Relaxed surfaces of TiWAl2 (I4/mmm)

Miller indices refer to the conventional cell with roughly a = 3.9 Å, c = 8.0 Å. A slab's termination, or an adsorbate's site, needn't be the most stable one. Unless it was free, the lattice is the bulk crystal's, which may come from another functional.

A (112) slab (14 Al, 7 Ti and 7 W atoms), relaxed in r2SCAN with the first 12 atoms held:
28
Lattice="4.9307 0 0 0 5.4867 0 0 0 28.4171" pbc="T T F"
W 3.404 0 11.929
Al 0.939 1.372 11.929
Ti 3.404 2.743 11.929
Al 0.939 4.115 11.929
Ti 1.878 0 14.209
Al 4.343 1.372 14.209
W 1.878 2.743 14.209
Al 4.343 4.115 14.209
W 0.352 0 16.488
Al 2.817 1.372 16.488
Ti 0.352 2.743 16.488
Al 2.817 4.115 16.488
Al 3.977 1.346 7.217
Al 3.977 4.141 7.217
Ti 1.476 2.743 7.387
W 1.54 0 7.581
Ti 4.902 0 9.632
Al 2.47 1.376 9.638
Al 2.47 4.111 9.638
W 0.03 2.743 9.652
Ti 3.784 0 18.785
Al 1.286 1.376 18.779
W 3.726 2.743 18.765
Al 1.286 4.111 18.779
W 2.216 0 20.836
Ti 2.28 2.743 21.03
Al 4.709 1.346 21.2
Al 4.709 4.141 21.2

A (100) slab (14 Al, 7 Ti and 7 W atoms), relaxed in r2SCAN:
28
Lattice="3.8797 0 0 0 8.194 0 0 0 26.3791" pbc="T T F"
Al 1.94 2.14 7.346
Al 1.94 6.054 7.346
Ti 0 0 7.409
W 0 4.097 7.565
W 1.94 0 9.259
Al 0 2.042 9.298
Al 0 6.152 9.298
Ti 1.94 4.097 9.37
Ti 0 0 11.238
Al 1.94 2.037 11.252
W 0 4.097 11.263
Al 1.94 6.157 11.252
W 1.94 0 13.19
Al 0 2.046 13.19
Ti 1.94 4.097 13.19
Al 0 6.148 13.19
Ti 0 0 15.141
Al 1.94 2.037 15.127
W 0 4.097 15.116
Al 1.94 6.157 15.127
Ti 1.94 4.097 17.009
W 1.94 0 17.12
Al 0 2.042 17.081
Al 0 6.152 17.081
W 0 4.097 18.814
Ti 0 0 18.97
Al 1.94 2.14 19.033
Al 1.94 6.054 19.033

A (101) slab (16 Al, 8 Ti and 8 W atoms), relaxed in r2SCAN:
32
Lattice="3.8797 0 0 0 9.0661 0 0 0 28.766" pbc="T T F"
Ti 0 8.936 7.628
Al 0 6.253 8.153
Al 1.94 1.907 8.254
W 0 3.681 9.218
W 1.94 8.237 9.222
Al 1.94 5.501 9.888
Al 0 1.033 10.034
Ti 1.94 2.878 10.904
Ti 0 7.36 10.86
Al 0 4.714 11.735
Al 1.94 0.178 11.787
W 1.94 6.561 12.622
W 0 2.028 12.67
Al 1.94 3.89 13.509
Al 0 8.421 13.509
Ti 1.94 1.209 14.412
Ti 0 5.749 14.354
Al 0 3.068 15.257
Al 1.94 7.603 15.257
W 0 0.398 16.144
W 1.94 4.93 16.096
Al 1.94 2.244 17.031
Al 0 6.78 16.979
Ti 0 4.08 17.862
Ti 1.94 8.664 17.906
Al 1.94 5.925 18.732
Al 0 1.457 18.878
W 1.94 3.278 19.548
W 0 7.787 19.544
Al 0 5.051 20.512
Al 1.94 0.705 20.613
Ti 1.94 7.088 21.138

A (111) slab (32 Al, 16 Ti and 16 W atoms), relaxed in r2SCAN:
64
Lattice="5.4867 0 0 0 17.2821 0 0 0 25.1457" pbc="T T F"
Ti 0 17.147 7.423
W 2.743 17.106 7.684
Al 1.397 14.778 7.942
Al 4.089 14.778 7.942
Al 1.385 6.192 8.078
Al 4.102 6.192 8.078
Ti 2.743 3.859 8.694
Ti 0 12.45 8.715
W 0 3.946 8.861
W 2.743 12.547 8.937
Al 1.359 1.522 9.227
Al 4.128 1.522 9.227
Al 1.403 10.113 9.178
Al 4.084 10.113 9.178
Ti 0 7.732 9.871
W 2.743 7.747 9.973
Ti 2.743 16.339 9.992
W 0 16.436 9.972
Al 1.369 5.393 10.636
Al 4.117 5.393 10.636
Al 1.361 14.018 10.653
Al 4.126 14.018 10.653
W 0 11.695 11.248
Ti 0 2.995 11.254
W 2.743 3.015 11.267
Ti 2.743 11.654 11.341
Al 1.372 9.277 11.845
Al 4.115 9.277 11.845
Al 1.377 0.635 11.911
Al 4.11 0.635 11.911
W 0 6.939 12.492
Ti 2.743 6.915 12.568
Ti 0 15.525 12.577
W 2.743 15.5 12.653
Al 1.366 4.522 13.235
Al 4.12 4.522 13.235
Al 1.371 13.162 13.301
Al 4.115 13.162 13.301
Ti 0 10.786 13.805
W 0 2.142 13.879
Ti 2.743 2.163 13.892
W 2.743 10.744 13.897
Al 1.382 8.421 14.492
Al 4.105 8.421 14.492
Al 1.374 17.046 14.51
Al 4.113 17.046 14.51
W 2.743 6.004 15.174
Ti 0 6.1 15.153
W 0 14.692 15.172
Ti 2.743 14.707 15.274
Al 1.385 3.635 15.918
Al 4.102 3.635 15.918
Al 1.34 12.326 15.968
Al 4.146 12.326 15.968
W 0 9.892 16.209
W 2.743 1.212 16.285
Ti 2.743 9.989 16.43
Ti 0 1.298 16.452
Al 1.359 16.247 17.067
Al 4.128 16.247 17.067
Al 1.346 7.661 17.204
Al 4.141 7.661 17.204
W 0 5.333 17.461
Ti 2.743 5.292 17.723
